Relaxed structures from a DFT study of Si(OH)(OtBu)3 adsorbed on bare Cu(111)

They can include metastable forms and reference structures, such as a clean host or a free molecule. Learned potentials proposed many of the starting structures, and made any amorphous part.

A slab (C12Cu108H28O4Si), relaxed in rev-vdW-DF2 with the first 54 atoms held:
153
Lattice="13.2553 0 0 -6.6277 11.4794 0 0 0 30.399" pbc="T T F"
Cu 2.946 0 5.066
Cu 7.364 0 5.066
Cu 11.783 0 5.066
Cu 0.737 1.276 5.066
Cu 5.155 1.276 5.066
Cu 9.574 1.276 5.066
Cu -1.473 2.551 5.066
Cu 2.946 2.551 5.066
Cu 7.364 2.551 5.066
Cu 0.737 3.826 5.066
Cu 5.155 3.826 5.066
Cu 9.574 3.826 5.066
Cu -1.473 5.102 5.066
Cu 2.946 5.102 5.066
Cu 7.364 5.102 5.066
Cu -3.682 6.378 5.066
Cu 0.737 6.378 5.066
Cu 5.155 6.378 5.066
Cu -1.473 7.654 5.066
Cu 2.946 7.654 5.066
Cu 7.364 7.654 5.066
Cu -3.682 8.928 5.066
Cu 0.737 8.928 5.066
Cu 5.155 8.928 5.066
Cu -5.891 10.204 5.066
Cu -1.473 10.204 5.066
Cu 2.946 10.204 5.066
Cu 1.473 0 7.15
Cu 5.891 0 7.15
Cu 10.309 0 7.15
Cu -0.737 1.276 7.15
Cu 3.682 1.276 7.15
Cu 8.1 1.276 7.15
Cu 1.473 2.551 7.15
Cu 5.891 2.551 7.15
Cu 10.309 2.551 7.15
Cu -0.737 3.826 7.15
Cu 3.682 3.826 7.15
Cu 8.1 3.826 7.15
Cu -2.946 5.102 7.15
Cu 1.473 5.102 7.15
Cu 5.891 5.102 7.15
Cu -0.737 6.378 7.15
Cu 3.682 6.378 7.15
Cu 8.1 6.378 7.15
Cu -2.946 7.654 7.15
Cu 1.473 7.654 7.15
Cu 5.891 7.654 7.15
Cu -5.155 8.928 7.15
Cu -0.737 8.928 7.15
Cu 3.682 8.928 7.15
Cu -2.946 10.204 7.15
Cu 1.473 10.204 7.15
Cu 5.891 10.204 7.15
Cu 2.2 1.258 9.219
Cu 6.616 1.254 9.216
Cu 11.034 1.254 9.213
Cu -0.009 2.531 9.215
Cu 4.409 2.533 9.218
Cu 8.828 2.531 9.217
Cu 2.203 3.81 9.213
Cu 6.617 3.809 9.217
Cu 11.04 3.817 9.246
Cu -0.021 5.084 9.233
Cu 4.412 5.085 9.218
Cu 8.827 5.082 9.221
Cu -2.215 6.351 9.236
Cu 2.207 6.359 9.207
Cu 6.617 6.363 9.218
Cu -0.01 7.638 9.207
Cu 4.409 7.636 9.22
Cu 8.826 7.64 9.214
Cu -2.225 8.915 9.211
Cu 2.198 8.908 9.22
Cu 6.617 8.912 9.22
Cu -4.431 10.19 9.219
Cu -0.013 10.183 9.219
Cu 4.407 10.184 9.219
Cu -2.221 11.461 9.219
Cu 2.196 11.457 9.217
Cu 6.617 11.461 9.219
Cu 0.725 1.243 11.291
Cu 5.137 1.246 11.29
Cu 9.555 1.239 11.278
Cu 2.935 2.521 11.291
Cu 7.337 2.518 11.276
Cu 11.772 2.497 11.273
Cu 0.74 3.788 11.266
Cu 5.135 3.8 11.288
Cu 9.537 3.789 11.291
Cu -1.496 5.064 11.349
Cu 2.933 5.076 11.286
Cu 7.339 5.078 11.284
Cu 0.746 6.371 11.25
Cu 5.138 6.35 11.292
Cu 9.536 6.364 11.27
Cu 2.936 7.628 11.294
Cu 7.343 7.631 11.293
Cu -1.482 7.655 11.259
Cu -3.699 8.905 11.289
Cu 0.722 8.903 11.298
Cu 5.139 8.901 11.29
Cu -1.49 10.183 11.296
Cu 2.929 10.173 11.29
Cu 7.349 10.177 11.293
Cu 0.718 11.449 11.288
Cu 5.14 11.442 11.289
Cu -3.698 11.451 11.293
O -1.386 5.284 13.495
H -0.702 5.972 13.605
H 9.482 1.417 13.783
H 7.596 3.09 13.77
H 1.308 4.31 14.046
H 1.018 1.81 14.227
H -3.532 6.847 14.307
O 9.948 3.921 14.537
H -1.218 7.843 14.494
C 9.594 1.547 14.873
C 7.702 3.208 14.861
Si -1.846 4.524 14.918
H 10.649 1.382 15.132
H 7.396 4.232 15.122
C 1.335 4.373 15.146
C 1.044 1.886 15.325
C 9.146 2.949 15.279
O -0.864 3.292 15.31
H 8.975 0.784 15.369
H 7.022 2.495 15.351
C -3.679 7.071 15.376
H -4.093 8.088 15.446
H 2.388 4.297 15.457
H 0.963 5.361 15.464
C -1.338 7.97 15.582
H 0.425 1.078 15.742
H 2.083 1.742 15.658
H -1.665 9.008 15.744
C 0.515 3.246 15.774
H 8.834 6.367 15.777
O -1.8 5.646 16.105
H -0.362 7.833 16.07
C -2.366 6.991 16.154
C 9.313 3.159 16.787
H 10.354 2.989 17.099
H 9.019 4.178 17.075
H 8.674 2.447 17.331
C 0.497 3.363 17.298
H 0.063 4.327 17.602
C -2.599 7.267 17.639
H -0.107 2.553 17.732
H 1.517 3.291 17.701
H -3.009 8.277 17.785
H -3.307 6.537 18.055
H -1.652 7.188 18.193

A slab (C12Cu108H28O4Si), relaxed in vdW-DF2 with the first 54 atoms held:
153
Lattice="13.7917 0 0 -6.8958 11.9439 0 0 0 31.629" pbc="T T F"
Cu 3.065 0 5.271
Cu 7.662 0 5.271
Cu 12.259 0 5.271
Cu 0.766 1.327 5.271
Cu 5.363 1.327 5.271
Cu 9.961 1.327 5.271
Cu -1.533 2.655 5.271
Cu 3.065 2.655 5.271
Cu 7.662 2.655 5.271
Cu 0.767 3.981 5.271
Cu 5.363 3.981 5.271
Cu 9.961 3.981 5.271
Cu -1.533 5.308 5.271
Cu 3.065 5.308 5.271
Cu 7.662 5.308 5.271
Cu -3.831 6.636 5.271
Cu 0.766 6.636 5.271
Cu 5.363 6.636 5.271
Cu -1.533 7.963 5.271
Cu 3.065 7.963 5.271
Cu 7.662 7.963 5.271
Cu -3.831 9.289 5.271
Cu 0.767 9.289 5.271
Cu 5.363 9.289 5.271
Cu -6.13 10.617 5.271
Cu -1.533 10.617 5.271
Cu 3.065 10.617 5.271
Cu 1.533 0 7.439
Cu 6.13 0 7.439
Cu 10.726 0 7.439
Cu -0.766 1.327 7.439
Cu 3.831 1.327 7.439
Cu 8.428 1.327 7.439
Cu 1.533 2.655 7.439
Cu 6.13 2.655 7.439
Cu 10.726 2.655 7.439
Cu -0.766 3.981 7.439
Cu 3.831 3.981 7.439
Cu 8.428 3.981 7.439
Cu -3.065 5.308 7.439
Cu 1.533 5.308 7.439
Cu 6.13 5.308 7.439
Cu -0.767 6.636 7.439
Cu 3.831 6.636 7.439
Cu 8.428 6.636 7.439
Cu -3.065 7.963 7.439
Cu 1.533 7.963 7.439
Cu 6.13 7.963 7.439
Cu -5.363 9.289 7.439
Cu -0.767 9.289 7.439
Cu 3.831 9.289 7.439
Cu -3.065 10.617 7.439
Cu 1.533 10.617 7.439
Cu 6.13 10.617 7.439
Cu 2.283 1.299 9.59
Cu 6.877 1.295 9.586
Cu 11.474 1.294 9.581
Cu -0.015 2.623 9.583
Cu 4.582 2.626 9.589
Cu 9.179 2.623 9.584
Cu 2.289 3.955 9.58
Cu 6.879 3.954 9.587
Cu 11.482 3.961 9.615
Cu -0.028 5.28 9.605
Cu 4.586 5.281 9.589
Cu 9.177 5.279 9.588
Cu -2.31 6.597 9.61
Cu 2.292 6.607 9.575
Cu 6.88 6.612 9.588
Cu -0.016 7.939 9.576
Cu 4.583 7.936 9.591
Cu 9.178 7.941 9.583
Cu -2.321 9.267 9.581
Cu 2.282 9.26 9.591
Cu 6.88 9.264 9.591
Cu -4.616 10.593 9.591
Cu -0.018 10.587 9.591
Cu 4.58 10.587 9.59
Cu -2.316 11.917 9.591
Cu 2.279 11.911 9.588
Cu 6.88 11.915 9.591
Cu 9.934 1.277 11.738
Cu 7.627 2.607 11.736
Cu 12.241 2.581 11.728
Cu 0.767 3.925 11.718
Cu 9.913 3.929 11.738
Cu 3.044 5.268 11.748
Cu 7.628 5.27 11.745
Cu 0.772 6.617 11.705
Cu 9.91 6.609 11.729
Cu -1.55 7.953 11.716
Cu 0.747 1.28 11.757
Cu 5.338 1.285 11.754
Cu 3.048 2.609 11.752
Cu 5.337 3.94 11.752
Cu -1.571 5.249 11.802
Cu 5.339 6.593 11.754
Cu 3.049 7.923 11.756
Cu 7.632 7.926 11.755
Cu 5.34 9.248 11.753
Cu -3.856 9.252 11.753
Cu 0.744 9.252 11.76
Cu -1.558 10.583 11.758
Cu 3.04 10.573 11.753
Cu 7.639 10.576 11.756
Cu -3.856 11.902 11.757
Cu 0.74 11.9 11.753
Cu 5.341 11.892 11.753
O -1.404 5.457 14.101
H -0.676 6.096 14.175
H 9.941 1.629 14.489
H 8.063 3.352 14.457
H 1.369 4.41 14.712
H 0.976 1.902 14.932
H -3.506 7.169 14.973
O 10.448 4.15 15.222
H -1.117 8.061 15.153
C 8.165 3.476 15.537
C 10.036 1.758 15.57
Si -1.853 4.731 15.558
H 11.075 1.571 15.849
C 1.391 4.489 15.802
H 7.888 4.502 15.79
C 0.999 1.996 16.02
H 7.469 2.792 16.029
C 9.608 3.18 15.976
O -0.878 3.481 15.96
C -3.636 7.381 16.036
H 9.398 1.017 16.06
H 2.429 4.377 16.125
H 1.055 5.487 16.098
H -4.018 8.402 16.128
C -1.242 8.209 16.23
H 0.351 1.227 16.446
H 2.022 1.821 16.362
C 0.518 3.394 16.448
H 9.404 6.696 16.435
H -1.54 9.249 16.381
O -1.772 5.871 16.743
H -0.28 8.048 16.723
C -2.308 7.257 16.809
C 9.769 3.397 17.495
H 10.794 3.205 17.817
H 9.5 4.418 17.773
H 9.11 2.71 18.033
C 0.487 3.536 17.98
H 0.096 4.514 18.266
C -2.518 7.521 18.309
H -0.152 2.765 18.417
H 1.493 3.426 18.393
H -2.887 8.537 18.471
H -3.244 6.817 18.72
H -1.577 7.401 18.85

The free adsorbate (C12H28O4Si), relaxed in rev-vdW-DF2:
45
C12H28O4Si
Si 0.02 -0.255 -0.849
O -0.228 -1.321 -2.085
H 0.143 -1.051 -2.938
C -2.949 2.33 -1.19
C -2.404 1.104 -0.46
C -2.474 1.298 1.055
C -3.161 -0.155 -0.885
O -1.007 1.017 -0.845
H -4.004 2.498 -0.932
H -2.871 2.191 -2.278
H -2.373 3.224 -0.912
H -3.518 1.412 1.382
H -2.033 0.435 1.572
H -1.92 2.203 1.347
H -2.776 -1.041 -0.361
H -4.23 -0.051 -0.645
H -3.062 -0.32 -1.968
C 0.24 -2.335 2.5
C 0.259 -2.375 0.973
C 1.676 -2.637 0.461
C -0.716 -3.428 0.444
O -0.21 -1.068 0.55
H 0.922 -1.556 2.871
H -0.774 -2.108 2.861
H 0.552 -3.303 2.918
H 2.367 -1.858 0.814
H 1.702 -2.654 -0.638
H 2.034 -3.61 0.828
H -0.422 -4.432 0.786
H -0.731 -3.42 -0.654
H -1.732 -3.222 0.812
C 1.808 2.728 -1.225
C 2.205 1.459 -0.471
C 3.697 1.174 -0.635
C 1.84 1.567 1.011
O 1.527 0.332 -1.085
H 2.06 2.628 -2.291
H 0.728 2.903 -1.137
H 2.345 3.601 -0.823
H 3.945 1.054 -1.699
H 4.297 1.998 -0.225
H 3.969 0.247 -0.11
H 2.095 0.64 1.543
H 0.765 1.758 1.139
H 2.394 2.397 1.475

The free adsorbate (C12H28O4Si), relaxed in vdW-DF2:
45
C12H28O4Si
Si 0.023 -0.263 -0.886
O -0.217 -1.337 -2.134
H 0.133 -1.068 -2.993
C -2.973 2.354 -1.191
C -2.438 1.108 -0.465
C -2.471 1.303 1.063
C -3.222 -0.15 -0.886
O -1.024 1.004 -0.887
H -4.015 2.54 -0.916
H -2.917 2.217 -2.272
H -2.38 3.231 -0.923
H -3.5 1.441 1.405
H -2.046 0.436 1.57
H -1.895 2.188 1.343
H -2.849 -1.036 -0.37
H -4.279 -0.029 -0.635
H -3.139 -0.313 -1.962
C 0.207 -2.336 2.513
C 0.268 -2.409 0.977
C 1.711 -2.669 0.501
C -0.699 -3.479 0.435
O -0.206 -1.088 0.517
H 0.871 -1.551 2.883
H -0.809 -2.109 2.84
H 0.512 -3.287 2.956
H 2.383 -1.886 0.857
H 1.767 -2.706 -0.588
H 2.062 -3.627 0.893
H -0.419 -4.468 0.806
H -0.682 -3.496 -0.655
H -1.718 -3.264 0.765
C 1.814 2.764 -1.222
C 2.226 1.483 -0.472
C 3.725 1.192 -0.655
C 1.868 1.575 1.025
O 1.537 0.338 -1.104
H 2.053 2.67 -2.283
H 0.743 2.939 -1.121
H 2.352 3.628 -0.822
H 3.961 1.083 -1.715
H 4.328 2.006 -0.244
H 3.997 0.265 -0.145
H 2.125 0.648 1.543
H 0.804 1.768 1.167
H 2.427 2.392 1.489
